Relaxed crystal structures

Rb2BaCr2O8 (R-3m), relaxed in r2SCAN:
{"group": "R-3m", "cell": {"a": 5.788, "c": 22.315}, "sites": [["Rb", "6c", 0, 0, 0.2007], ["Ba", "3a", 0, 0, 0], ["Cr", "6c", 0, 0, 0.4027], ["O", "6c", 0, 0, 0.3295], ["O", "18h", 0.1548, 0.8452, 0.5731]]}

RbCrMo2O8 (P-3), relaxed in r2SCAN:
{"group": "P-3", "cell": {"a": 5.545, "c": 7.571}, "sites": [["Rb", "1b", 0, 0, 0.5], ["Cr", "1a", 0, 0, 0], ["Mo", "2d", "1/3", "2/3", 0.2226], ["O", "2d", "1/3", "2/3", 0.4501], ["O", "6g", 0.0973, 0.7765, 0.1518]]}

Rb3Sc2CrO6 (C2/m), relaxed in r2SCAN:
{"group": "C2/m", "cell": {"a": 5.538, "b": 9.592, "c": 6.619, "beta": 106.19}, "sites": [["Cr", "2a", 0, 0, 0], ["Sc", "4g", 0, 0.3332, 0], ["Rb", "2d", 0, 0.5, 0.5], ["Rb", "4h", 0, 0.166, 0.5], ["O", "4i", 0.7321, 0, 0.166], ["O", "8j", 0.2168, 0.1616, 0.1657]]}

Rb3Lu2CrO6 (C2/m), relaxed in r2SCAN:
{"group": "C2/m", "cell": {"a": 5.71, "b": 9.888, "c": 6.698, "beta": 106.48}, "sites": [["Cr", "2a", 0, 0, 0], ["Lu", "4g", 0, 0.3332, 0], ["Rb", "2d", 0, 0.5, 0.5], ["Rb", "4h", 0, 0.1653, 0.5], ["O", "4i", 0.7431, 0, 0.1703], ["O", "8j", 0.2133, 0.1567, 0.1698]]}

Rb2CrHfO4 (P2/m), relaxed in r2SCAN:
{"group": "P2/m", "cell": {"a": 6.236, "b": 3.16, "c": 6.894, "beta": 113.36}, "sites": [["Cr", "1a", 0, 0, 0], ["Hf", "1e", 0.5, 0.5, 0], ["Rb", "1f", 0, 0.5, 0.5], ["Rb", "1g", 0.5, 0, 0.5], ["O", "2n", 0.2315, 0.5, 0.1229], ["O", "2m", 0.6717, 0, 0.2007]]}

Rb3Sc2CrO6 (R-3m), relaxed in r2SCAN:
{"group": "R-3m", "cell": {"a": 3.205, "c": 56.922}, "sites": [["Cr", "3a", 0, 0, 0], ["Sc", "6c", 0, 0, 0.1101], ["Rb", "3b", 0, 0, 0.5], ["Rb", "6c", 0, 0, 0.2796], ["O", "6c", 0, 0, 0.3502], ["O", "6c", 0, 0, 0.4244], ["O", "6c", 0, 0, 0.2041]]}

Rb3Sc2CrO6 (R-3m), relaxed in PBEsol:
{"group": "R-3m", "cell": {"a": 3.19, "c": 56.234}, "sites": [["Cr", "3a", 0, 0, 0], ["Sc", "6c", 0, 0, 0.11], ["Rb", "3b", 0, 0, 0.5], ["Rb", "6c", 0, 0, 0.2799], ["O", "6c", 0, 0, 0.35], ["O", "6c", 0, 0, 0.4241], ["O", "6c", 0, 0, 0.2041]]}

Rb3Sc2CrO6 (C2/m), relaxed in PBEsol:
{"group": "C2/m", "cell": {"a": 5.504, "b": 9.532, "c": 6.553, "beta": 106.24}, "sites": [["Cr", "2a", 0, 0, 0], ["Sc", "4g", 0, 0.3332, 0], ["Rb", "2d", 0, 0.5, 0.5], ["Rb", "4h", 0, 0.1657, 0.5], ["O", "4i", 0.733, 0, 0.167], ["O", "8j", 0.2169, 0.1613, 0.1667]]}

Rb3In2CrO6 (R-3m), relaxed in r2SCAN:
{"group": "R-3m", "cell": {"a": 3.266, "c": 57.041}, "sites": [["Cr", "3a", 0, 0, 0], ["In", "6c", 0, 0, 0.1099], ["Rb", "3b", 0, 0, 0.5], ["Rb", "6c", 0, 0, 0.2802], ["O", "6c", 0, 0, 0.3498], ["O", "6c", 0, 0, 0.423], ["O", "6c", 0, 0, 0.2033]]}

RbCr4O8 (I4/m), relaxed in r2SCAN:
{"group": "I4/m", "cell": {"a": 9.801, "c": 2.954}, "sites": [["Rb", "2b", 0, 0, 0.5], ["Cr", "8h", 0.3467, 0.1624, 0], ["O", "8h", 0.1555, 0.2052, 0], ["O", "8h", 0.5387, 0.1631, 0]]}
